Relaxed structures: Hg2BiBr

In Hg2BiBr, every Bi atom was replaced by P or Sb. Each began in the structure of Hg2BiBr, and the atoms and the lattice relaxed within its symmetry.

Hg2SbBr (P3m1), held on the lattice of Hg2BiBr, relaxed in PBE (GPAW):
{"group": "P3m1", "cell": {"a": 4.507, "c": 7.877}, "sites": [["Br", "1c", "2/3", "1/3", 0.9996], ["Hg", "1b", "1/3", "2/3", 0.2528], ["Hg", "1c", "2/3", "1/3", 0.6439], ["Sb", "1a", 0, 0, 0.4522]]}
